Relaxed structures from a DFT study of the etch step HBr(g) → Br (on 1 Ti) + H (on 1 O) (HBr splitting its H-Br bond, starting over Ti and O) on hydroxylated anatase TiO2(001), with 4.7 terminal OH per nm²

They can include metastable forms and reference structures, such as a clean host or a free molecule. Learned potentials proposed many of the starting structures, and made any amorphous part.

A slab (BrH13O78Ti36), relaxed in r2SCAN+rVV10 with the first 63 atoms held:
128
Lattice="11.3252 0 0 0 11.3252 0 0 0 27.5" pbc="T T F"
H 8.209 0.358 6
H 1.219 0.565 6.51
H 5.074 3.08 6.616
O 7.602 0.597 6.709
H 11.316 2.146 6.725
O 0.296 0.587 6.818
O 3.492 0.589 6.821
H 3.692 1.567 6.768
H 7.426 2.144 6.76
O 11.254 3.138 6.788
O 4.137 3.077 6.883
O 7.269 3.125 6.881
O 0.017 5.879 7.621
O 3.733 5.895 7.627
O 7.56 5.909 7.598
O 11.28 9.149 7.622
O 3.805 9.166 7.598
O 7.571 9.197 7.658
Ti 11.31 4.165 8.206
Ti 3.755 10.856 8.22
Ti 7.536 10.867 8.233
Ti 3.772 4.221 8.28
Ti 7.527 4.213 8.252
Ti 11.322 10.812 8.269
Ti -0.001 7.499 8.414
Ti 3.772 7.538 8.405
Ti 7.549 7.511 8.417
O 5.666 11.151 8.643
O 1.909 3.917 8.657
O 9.411 4.004 8.693
O 9.453 11.131 8.65
O 5.644 4.198 8.778
O 5.663 7.532 8.775
O 9.434 7.519 8.785
O 1.884 7.566 8.78
O 1.871 10.9 8.752
O 3.765 3.738 10.233
O 7.541 3.722 10.218
O 11.323 3.737 10.187
O 7.551 11.246 10.197
O 11.315 11.25 10.237
O 3.781 11.277 10.204
O 3.774 7.502 10.328
O 7.546 7.479 10.333
O 11.324 7.494 10.337
Ti 1.874 3.714 10.639
Ti 9.431 3.734 10.633
Ti 5.655 11.305 10.639
Ti 9.438 11.298 10.65
Ti 5.659 3.75 10.664
Ti 1.887 7.501 10.727
Ti 5.658 7.518 10.728
Ti 9.437 7.509 10.728
Ti 1.89 11.271 10.658
O 1.876 1.839 11.058
O 5.665 1.846 11.059
O 9.434 1.844 11.06
O 1.883 5.615 11.093
O 5.657 5.631 11.125
O 9.435 5.617 11.103
O 1.894 9.389 11.119
O 5.66 9.404 11.093
O 9.427 9.398 11.096
O 5.649 11.287 12.606
O 9.442 11.295 12.635
O 1.871 3.72 12.673
O 5.668 3.722 12.694
O 9.429 3.724 12.68
O 1.887 7.511 12.672
O 5.657 7.518 12.698
O 9.429 7.51 12.687
O 1.88 11.293 12.654
Ti 1.888 9.412 13.038
Ti 5.656 9.408 13.031
Ti 9.427 9.415 13.028
Ti 5.653 1.829 13.084
Ti 1.886 1.857 13.108
Ti 9.427 1.864 13.096
Ti 1.882 5.608 13.096
Ti 5.668 5.588 13.125
Ti 9.431 5.601 13.125
O 3.769 9.414 13.436
O 7.544 9.409 13.424
O 11.321 9.38 13.426
O 3.765 1.846 13.534
O 7.553 1.818 13.513
O 3.776 5.614 13.53
O 11.322 5.596 13.54
O 11.314 1.819 13.557
O 7.541 5.617 13.574
O 5.669 1.428 14.978
O 1.892 6.025 14.994
O 1.877 9.437 14.994
O 9.436 9.446 14.975
O 5.659 9.467 14.98
O 1.882 1.665 15.081
O 9.415 1.678 15.09
O 5.632 5.797 15.112
O 9.452 5.871 15.064
Ti 7.543 9.404 15.349
Ti 11.318 9.397 15.337
Ti 3.773 9.431 15.359
Ti 3.788 1.409 15.516
Ti 7.541 1.381 15.486
Ti 11.322 1.428 15.521
Ti 0.007 6.085 15.506
Ti 3.77 6.099 15.483
Ti 7.556 6.057 15.559
O 3.798 7.778 16.118
O 7.535 7.777 16.126
O 11.303 7.796 16.136
O 7.584 11.049 16.15
O 3.737 11.053 16.173
O 11.31 11.085 16.153
O 4.057 2.49 16.894
O 7.196 2.508 16.894
O 0.217 5.024 16.902
O 3.435 4.974 16.908
O 11.303 2.477 17.022
H 3.854 3.469 16.966
H 0.077 4.044 17.029
O 7.614 5.053 16.992
H 7.551 4.062 17.052
H 6.265 2.497 17.184
H 2.508 4.987 17.203
H 11.209 2.073 17.903
H 11.225 11.081 18.049
Br 11.147 0.155 19.431

A slab (BrH13O78Ti36), relaxed in r2SCAN+rVV10 with the first 63 atoms held:
128
Lattice="11.3252 0 0 0 11.3252 0 0 0 27.5" pbc="T T F"
H 8.209 0.358 6
H 1.219 0.565 6.51
H 5.074 3.08 6.616
O 7.602 0.597 6.709
H 11.316 2.146 6.725
O 0.296 0.587 6.818
O 3.492 0.589 6.821
H 3.692 1.567 6.768
H 7.426 2.144 6.76
O 11.254 3.138 6.788
O 4.137 3.077 6.883
O 7.269 3.125 6.881
O 0.017 5.879 7.621
O 3.733 5.895 7.627
O 7.56 5.909 7.598
O 11.28 9.149 7.622
O 3.805 9.166 7.598
O 7.571 9.197 7.658
Ti 11.31 4.165 8.206
Ti 3.755 10.856 8.22
Ti 7.536 10.867 8.233
Ti 3.772 4.221 8.28
Ti 7.527 4.213 8.252
Ti 11.322 10.812 8.269
Ti -0.001 7.499 8.414
Ti 3.772 7.538 8.405
Ti 7.549 7.511 8.417
O 5.666 11.151 8.643
O 1.909 3.917 8.657
O 9.411 4.004 8.693
O 9.453 11.131 8.65
O 5.644 4.198 8.778
O 5.663 7.532 8.775
O 9.434 7.519 8.785
O 1.884 7.566 8.78
O 1.871 10.9 8.752
O 3.765 3.738 10.233
O 7.541 3.722 10.218
O 11.323 3.737 10.187
O 7.551 11.246 10.197
O 11.315 11.25 10.237
O 3.781 11.277 10.204
O 3.774 7.502 10.328
O 7.546 7.479 10.333
O 11.324 7.494 10.337
Ti 1.874 3.714 10.639
Ti 9.431 3.734 10.633
Ti 5.655 11.305 10.639
Ti 9.438 11.298 10.65
Ti 5.659 3.75 10.664
Ti 1.887 7.501 10.727
Ti 5.658 7.518 10.728
Ti 9.437 7.509 10.728
Ti 1.89 11.271 10.658
O 1.876 1.839 11.058
O 5.665 1.846 11.059
O 9.434 1.844 11.06
O 1.883 5.615 11.093
O 5.657 5.631 11.125
O 9.435 5.617 11.103
O 1.894 9.389 11.119
O 5.66 9.404 11.093
O 9.427 9.398 11.096
O 5.646 11.287 12.607
O 9.435 11.294 12.639
O 1.864 3.72 12.67
O 5.668 3.722 12.692
O 9.437 3.724 12.678
O 1.89 7.511 12.674
O 5.659 7.518 12.7
O 9.427 7.509 12.685
O 1.891 11.293 12.657
Ti 1.892 9.412 13.043
Ti 5.656 9.409 13.031
Ti 9.43 9.413 13.03
Ti 5.651 1.83 13.082
Ti 1.885 1.86 13.104
Ti 9.432 1.866 13.094
Ti 1.878 5.609 13.096
Ti 5.667 5.588 13.123
Ti 9.434 5.601 13.123
O 3.773 9.413 13.447
O 7.543 9.41 13.429
O 11.323 9.386 13.426
O 3.761 1.847 13.533
O 7.553 1.816 13.503
O 11.316 1.797 13.542
O 3.776 5.61 13.522
O 11.32 5.603 13.539
O 7.543 5.615 13.571
O 5.67 1.451 14.979
O 1.892 6 14.996
O 1.882 9.425 14.996
O 9.432 9.401 14.976
O 5.662 9.477 14.982
O 1.876 1.734 15.094
O 9.418 1.728 15.089
O 5.633 5.783 15.109
O 9.45 5.872 15.067
Ti 7.544 9.407 15.35
Ti 11.322 9.4 15.339
Ti 3.78 9.436 15.37
Ti 0.005 1.438 15.512
Ti 3.787 1.434 15.517
Ti 7.547 1.401 15.469
Ti 0.009 6.086 15.514
Ti 3.769 6.085 15.475
Ti 7.558 6.05 15.551
O 3.794 7.762 16.093
O 7.513 7.767 16.138
O 11.314 7.789 16.144
O 3.713 11.078 16.148
O 7.618 11.065 16.113
O 11.29 11.096 16.087
O 4.076 2.495 16.911
O 7.205 2.505 16.906
O 0.218 5.026 16.912
O 3.446 4.975 16.918
O 11.281 2.48 17.045
H 3.871 3.473 16.984
H 0.091 4.041 17.023
O 7.604 5.052 16.993
H 7.529 4.061 17.05
H 6.271 2.485 17.186
H 2.523 4.994 17.222
H 10.732 2.199 17.786
H 6.262 8.139 17.997
Br 5.643 9.276 18.597

A slab (BrH13O78Ti36), relaxed in r2SCAN+rVV10 with the first 63 atoms held:
128
Lattice="11.3252 0 0 0 11.3252 0 0 0 27.5" pbc="T T F"
H 8.209 0.358 6
H 1.219 0.565 6.51
H 5.074 3.08 6.616
O 7.602 0.597 6.709
H 11.316 2.146 6.725
O 0.296 0.587 6.818
O 3.492 0.589 6.821
H 3.692 1.567 6.768
H 7.426 2.144 6.76
O 11.254 3.138 6.788
O 4.137 3.077 6.883
O 7.269 3.125 6.881
O 0.017 5.879 7.621
O 3.733 5.895 7.627
O 7.56 5.909 7.598
O 11.28 9.149 7.622
O 3.805 9.166 7.598
O 7.571 9.197 7.658
Ti 11.31 4.165 8.206
Ti 3.755 10.856 8.22
Ti 7.536 10.867 8.233
Ti 3.772 4.221 8.28
Ti 7.527 4.213 8.252
Ti 11.322 10.812 8.269
Ti -0.001 7.499 8.414
Ti 3.772 7.538 8.405
Ti 7.549 7.511 8.417
O 5.666 11.151 8.643
O 1.909 3.917 8.657
O 9.411 4.004 8.693
O 9.453 11.131 8.65
O 5.644 4.198 8.778
O 5.663 7.532 8.775
O 9.434 7.519 8.785
O 1.884 7.566 8.78
O 1.871 10.9 8.752
O 3.765 3.738 10.233
O 7.541 3.722 10.218
O 11.323 3.737 10.187
O 7.551 11.246 10.197
O 11.315 11.25 10.237
O 3.781 11.277 10.204
O 3.774 7.502 10.328
O 7.546 7.479 10.333
O 11.324 7.494 10.337
Ti 1.874 3.714 10.639
Ti 9.431 3.734 10.633
Ti 5.655 11.305 10.639
Ti 9.438 11.298 10.65
Ti 5.659 3.75 10.664
Ti 1.887 7.501 10.727
Ti 5.658 7.518 10.728
Ti 9.437 7.509 10.728
Ti 1.89 11.271 10.658
O 1.876 1.839 11.058
O 5.665 1.846 11.059
O 9.434 1.844 11.06
O 1.883 5.615 11.093
O 5.657 5.631 11.125
O 9.435 5.617 11.103
O 1.894 9.389 11.119
O 5.66 9.404 11.093
O 9.427 9.398 11.096
O 5.652 11.299 12.626
O 9.429 11.283 12.611
O 1.882 3.729 12.67
O 5.654 3.731 12.688
O 9.433 3.726 12.682
O 1.884 7.508 12.677
O 5.664 7.521 12.698
O 9.424 7.508 12.694
O 1.893 11.292 12.657
Ti 1.887 9.414 13.042
Ti 5.658 9.418 13.031
Ti 9.43 9.407 13.032
Ti 5.655 1.843 13.108
Ti 9.429 1.837 13.078
Ti 1.889 1.862 13.1
Ti 1.878 5.61 13.102
Ti 5.657 5.592 13.112
Ti 9.438 5.583 13.12
O 3.774 9.431 13.436
O 11.32 9.415 13.43
O 7.545 9.452 13.436
O 0.002 1.824 13.502
O 3.765 1.844 13.547
O 7.547 1.853 13.517
O 3.78 5.637 13.532
O 11.315 5.62 13.546
O 7.537 5.641 13.556
O 9.445 1.445 14.973
O 5.674 1.593 15.041
O 1.893 5.939 15.022
O 1.886 9.352 14.991
O 5.661 9.411 14.979
O 9.43 9.414 14.984
O 1.854 1.707 15.082
O 5.646 5.73 15.13
O 9.43 5.764 15.098
Ti 11.321 9.386 15.347
Ti 3.776 9.419 15.356
Ti 7.541 9.422 15.354
Ti 3.776 1.44 15.536
Ti 7.56 1.404 15.49
Ti 11.323 1.383 15.462
Ti 7.543 6.037 15.521
Ti 0.004 6.056 15.532
Ti 3.769 6.068 15.498
O 3.808 7.74 16.109
O 7.567 7.71 16.064
O 11.284 7.75 16.141
O 0.037 11.039 16.115
O 7.549 11.04 16.147
O 3.73 11.056 16.116
O 7.767 2.497 16.865
O 10.971 2.522 16.873
O 3.841 2.462 16.956
H 7.617 3.473 17.014
H 0.048 4.043 17.002
O 0.197 5.032 16.971
O 3.48 5.015 16.988
H 10.035 2.508 17.138
H 3.796 3.452 17.052
O 7.546 5.044 17.092
H 2.562 5.038 17.306
H 8.074 5.366 17.831
H 5.328 7.892 18.274
Br 5.721 9.229 18.556

A slab (BrH13O78Ti36), relaxed in r2SCAN+rVV10 with the first 63 atoms held:
128
Lattice="11.3252 0 0 0 11.3252 0 0 0 27.5" pbc="T T F"
H 8.209 0.358 6
H 1.219 0.565 6.51
H 5.074 3.08 6.616
O 7.602 0.597 6.709
H 11.316 2.146 6.725
O 0.296 0.587 6.818
O 3.492 0.589 6.821
H 3.692 1.567 6.768
H 7.426 2.144 6.76
O 11.254 3.138 6.788
O 4.137 3.077 6.883
O 7.269 3.125 6.881
O 0.017 5.879 7.621
O 3.733 5.895 7.627
O 7.56 5.909 7.598
O 11.28 9.149 7.622
O 3.805 9.166 7.598
O 7.571 9.197 7.658
Ti 11.31 4.165 8.206
Ti 3.755 10.856 8.22
Ti 7.536 10.867 8.233
Ti 3.772 4.221 8.28
Ti 7.527 4.213 8.252
Ti 11.322 10.812 8.269
Ti -0.001 7.499 8.414
Ti 3.772 7.538 8.405
Ti 7.549 7.511 8.417
O 5.666 11.151 8.643
O 1.909 3.917 8.657
O 9.411 4.004 8.693
O 9.453 11.131 8.65
O 5.644 4.198 8.778
O 5.663 7.532 8.775
O 9.434 7.519 8.785
O 1.884 7.566 8.78
O 1.871 10.9 8.752
O 3.765 3.738 10.233
O 7.541 3.722 10.218
O 11.323 3.737 10.187
O 7.551 11.246 10.197
O 11.315 11.25 10.237
O 3.781 11.277 10.204
O 3.774 7.502 10.328
O 7.546 7.479 10.333
O 11.324 7.494 10.337
Ti 1.874 3.714 10.639
Ti 9.431 3.734 10.633
Ti 5.655 11.305 10.639
Ti 9.438 11.298 10.65
Ti 5.659 3.75 10.664
Ti 1.887 7.501 10.727
Ti 5.658 7.518 10.728
Ti 9.437 7.509 10.728
Ti 1.89 11.271 10.658
O 1.876 1.839 11.058
O 5.665 1.846 11.059
O 9.434 1.844 11.06
O 1.883 5.615 11.093
O 5.657 5.631 11.125
O 9.435 5.617 11.103
O 1.894 9.389 11.119
O 5.66 9.404 11.093
O 9.427 9.398 11.096
O 5.675 11.301 12.638
O 9.426 11.278 12.605
O 1.886 3.733 12.678
O 5.643 3.737 12.687
O 9.435 3.724 12.687
O 1.843 7.506 12.671
O 5.684 7.526 12.684
O 9.438 7.506 12.693
O 1.854 11.289 12.662
Ti 1.855 9.419 13.032
Ti 5.659 9.429 13.025
Ti 9.426 9.403 13.03
Ti 9.426 1.823 13.089
Ti 1.908 1.861 13.118
Ti 5.622 1.86 13.121
Ti 1.872 5.621 13.095
Ti 5.667 5.613 13.093
Ti 9.439 5.575 13.115
O 3.758 9.431 13.394
O 7.544 9.443 13.43
O 11.305 9.419 13.442
O 3.763 1.786 13.5
O 7.542 1.847 13.54
O 11.322 1.823 13.524
O 7.55 5.649 13.54
O 3.78 5.701 13.487
O 11.324 5.618 13.572
O 9.439 1.35 14.965
O 1.883 9.256 14.98
O 5.64 9.347 14.971
O 9.419 9.386 14.995
O 1.849 1.73 15.122
O 5.66 1.743 15.093
O 5.64 5.737 15.077
O 9.42 5.757 15.108
O 1.928 5.925 15.061
Ti 3.749 9.428 15.286
Ti 7.534 9.395 15.342
Ti 11.307 9.344 15.364
Ti 11.315 1.342 15.471
Ti 7.56 1.391 15.499
O 3.462 3.788 15.489
Ti 3.781 5.666 15.469
Ti 7.569 6.032 15.511
Ti 3.803 1.591 15.641
Ti 0.011 6.025 15.552
H 2.521 3.704 15.707
O 3.74 11.086 15.905
O 7.497 7.711 16.093
O 0.072 10.991 16.121
O 7.469 11.016 16.133
O 3.811 7.67 16.154
O 11.276 7.722 16.173
O 10.905 2.447 16.884
O 7.894 2.458 16.876
O 0.135 4.936 16.916
H 7.721 3.442 16.98
H 11.284 3.954 17.003
O 7.422 4.962 16.997
H 4.309 7.589 16.983
H 9.957 2.437 17.123
O 3.891 2.015 17.369
H 6.582 5.052 17.492
H 3.997 2.912 17.73
Br 4.268 5.347 18.004

A slab (BrH13O78Ti36), relaxed in r2SCAN+rVV10 with the first 63 atoms held:
128
Lattice="11.3252 0 0 0 11.3252 0 0 0 27.5" pbc="T T F"
H 8.209 0.358 6
H 1.219 0.565 6.51
H 5.074 3.08 6.616
O 7.602 0.597 6.709
H 11.316 2.146 6.725
O 0.296 0.587 6.818
O 3.492 0.589 6.821
H 3.692 1.567 6.768
H 7.426 2.144 6.76
O 11.254 3.138 6.788
O 4.137 3.077 6.883
O 7.269 3.125 6.881
O 0.017 5.879 7.621
O 3.733 5.895 7.627
O 7.56 5.909 7.598
O 11.28 9.149 7.622
O 3.805 9.166 7.598
O 7.571 9.197 7.658
Ti 11.31 4.165 8.206
Ti 3.755 10.856 8.22
Ti 7.536 10.867 8.233
Ti 3.772 4.221 8.28
Ti 7.527 4.213 8.252
Ti 11.322 10.812 8.269
Ti -0.001 7.499 8.414
Ti 3.772 7.538 8.405
Ti 7.549 7.511 8.417
O 5.666 11.151 8.643
O 1.909 3.917 8.657
O 9.411 4.004 8.693
O 9.453 11.131 8.65
O 5.644 4.198 8.778
O 5.663 7.532 8.775
O 9.434 7.519 8.785
O 1.884 7.566 8.78
O 1.871 10.9 8.752
O 3.765 3.738 10.233
O 7.541 3.722 10.218
O 11.323 3.737 10.187
O 7.551 11.246 10.197
O 11.315 11.25 10.237
O 3.781 11.277 10.204
O 3.774 7.502 10.328
O 7.546 7.479 10.333
O 11.324 7.494 10.337
Ti 1.874 3.714 10.639
Ti 9.431 3.734 10.633
Ti 5.655 11.305 10.639
Ti 9.438 11.298 10.65
Ti 5.659 3.75 10.664
Ti 1.887 7.501 10.727
Ti 5.658 7.518 10.728
Ti 9.437 7.509 10.728
Ti 1.89 11.271 10.658
O 1.876 1.839 11.058
O 5.665 1.846 11.059
O 9.434 1.844 11.06
O 1.883 5.615 11.093
O 5.657 5.631 11.125
O 9.435 5.617 11.103
O 1.894 9.389 11.119
O 5.66 9.404 11.093
O 9.427 9.398 11.096
O 5.668 11.302 12.636
O 9.425 11.279 12.607
O 1.863 3.732 12.668
O 5.673 3.737 12.689
O 9.44 3.724 12.687
O 1.883 7.499 12.681
O 5.654 7.524 12.683
O 9.439 7.507 12.692
O 1.868 11.29 12.66
Ti 1.859 9.419 13.031
Ti 5.666 9.428 13.024
Ti 9.427 9.404 13.028
Ti 9.426 1.827 13.089
Ti 1.898 1.866 13.109
Ti 5.634 1.862 13.12
Ti 1.86 5.61 13.107
Ti 5.692 5.613 13.107
Ti 9.446 5.576 13.117
O 3.764 9.435 13.396
O 7.544 9.429 13.428
O 11.311 9.409 13.431
O 3.762 1.839 13.499
O 7.544 1.848 13.539
O 11.32 1.825 13.52
O 3.776 5.587 13.537
O 7.558 5.642 13.534
O 0.001 5.62 13.574
O 9.441 1.378 14.974
O 1.883 9.313 14.978
O 5.645 9.366 14.975
O 9.425 9.426 14.987
O 1.86 1.712 15.095
O 5.654 1.688 15.08
O 9.421 5.787 15.1
O 1.919 5.901 15.071
O 5.662 5.885 15.053
Ti 3.756 9.444 15.278
Ti 7.54 9.414 15.35
Ti 11.309 9.374 15.358
Ti 7.555 1.399 15.501
Ti 11.318 1.369 15.472
Ti 3.773 5.687 15.464
Ti 7.563 6.074 15.513
Ti 3.769 1.593 15.593
Ti 0.005 6.046 15.567
O 3.724 3.816 15.734
O 3.75 11.11 15.919
O 3.77 7.701 16.124
O 7.538 7.753 16.123
O 0.068 11.02 16.127
O 11.286 7.753 16.161
O 7.48 11.029 16.155
H 3.786 3.72 16.707
O 7.849 2.48 16.871
O 10.938 2.49 16.877
H 7.679 3.466 16.97
H 11.32 4.027 17.039
O 0.081 5.018 16.979
O 7.402 4.99 16.98
H 4.206 7.58 16.99
H 9.996 2.49 17.132
O 3.8 1.982 17.384
H 6.573 5.118 17.492
H 3.849 1.296 18.055
Br 4.356 5.595 18.082

A slab (BrH13O78Ti36), relaxed in r2SCAN+rVV10 with the first 63 atoms held:
128
Lattice="11.3252 0 0 0 11.3252 0 0 0 27.5" pbc="T T F"
H 8.209 0.358 6
H 1.219 0.565 6.51
H 5.074 3.08 6.616
O 7.602 0.597 6.709
H 11.316 2.146 6.725
O 0.296 0.587 6.818
O 3.492 0.589 6.821
H 3.692 1.567 6.768
H 7.426 2.144 6.76
O 11.254 3.138 6.788
O 4.137 3.077 6.883
O 7.269 3.125 6.881
O 0.017 5.879 7.621
O 3.733 5.895 7.627
O 7.56 5.909 7.598
O 11.28 9.149 7.622
O 3.805 9.166 7.598
O 7.571 9.197 7.658
Ti 11.31 4.165 8.206
Ti 3.755 10.856 8.22
Ti 7.536 10.867 8.233
Ti 3.772 4.221 8.28
Ti 7.527 4.213 8.252
Ti 11.322 10.812 8.269
Ti -0.001 7.499 8.414
Ti 3.772 7.538 8.405
Ti 7.549 7.511 8.417
O 5.666 11.151 8.643
O 1.909 3.917 8.657
O 9.411 4.004 8.693
O 9.453 11.131 8.65
O 5.644 4.198 8.778
O 5.663 7.532 8.775
O 9.434 7.519 8.785
O 1.884 7.566 8.78
O 1.871 10.9 8.752
O 3.765 3.738 10.233
O 7.541 3.722 10.218
O 11.323 3.737 10.187
O 7.551 11.246 10.197
O 11.315 11.25 10.237
O 3.781 11.277 10.204
O 3.774 7.502 10.328
O 7.546 7.479 10.333
O 11.324 7.494 10.337
Ti 1.874 3.714 10.639
Ti 9.431 3.734 10.633
Ti 5.655 11.305 10.639
Ti 9.438 11.298 10.65
Ti 5.659 3.75 10.664
Ti 1.887 7.501 10.727
Ti 5.658 7.518 10.728
Ti 9.437 7.509 10.728
Ti 1.89 11.271 10.658
O 1.876 1.839 11.058
O 5.665 1.846 11.059
O 9.434 1.844 11.06
O 1.883 5.615 11.093
O 5.657 5.631 11.125
O 9.435 5.617 11.103
O 1.894 9.389 11.119
O 5.66 9.404 11.093
O 9.427 9.398 11.096
O 1.847 11.28 12.647
O 5.696 11.286 12.623
O 9.434 11.296 12.639
O 1.897 3.729 12.683
O 5.632 3.739 12.687
O 9.433 3.732 12.686
O 1.852 7.501 12.687
O 5.68 7.516 12.689
O 9.425 7.519 12.67
Ti 1.863 9.407 13.035
Ti 5.664 9.423 13.023
Ti 9.429 9.422 13.026
Ti 1.915 1.827 13.118
Ti 5.619 1.846 13.088
Ti 9.438 1.864 13.115
Ti 1.864 5.597 13.099
Ti 5.655 5.607 13.107
Ti 9.422 5.611 13.099
O 3.781 1.761 13.439
O 3.766 9.43 13.401
O 7.548 9.409 13.427
O 11.309 9.424 13.433
O 7.556 1.817 13.529
O 11.322 5.643 13.526
O 3.765 5.743 13.541
O 11.321 1.829 13.567
O 7.527 5.629 13.558
O 5.657 1.628 15.03
O 9.439 5.978 15.007
O 1.882 9.338 14.981
O 5.649 9.336 14.969
O 9.425 9.364 14.99
O 1.926 1.626 15.062
O 9.418 1.666 15.099
O 5.64 5.628 15.14
O 1.852 5.708 15.13
Ti 3.765 9.406 15.296
Ti 7.541 9.357 15.339
O 3.523 3.694 15.435
Ti 11.312 9.402 15.353
Ti 0.028 1.421 15.537
Ti 7.565 1.389 15.481
H 2.557 3.614 15.48
Ti 3.796 5.586 15.512
Ti 7.568 6.018 15.541
Ti 11.314 6.076 15.506
Ti 3.841 1.538 15.624
O 3.776 11.041 15.968
O 3.765 7.632 16.114
O 0.019 7.745 16.135
O 7.492 7.718 16.133
O 0.007 11.028 16.13
O 7.513 11.029 16.077
O 0.089 2.467 16.941
O 7.84 4.974 16.945
O 7.333 2.458 16.972
H 11.303 3.452 17.046
H 7.664 3.99 17.028
O 10.968 4.993 16.953
H 3.81 7.536 17.079
H 10.039 5.013 17.248
O 4.106 2.006 17.346
H 6.471 2.344 17.405
H 3.98 2.918 17.663
Br 3.866 5.315 18.024
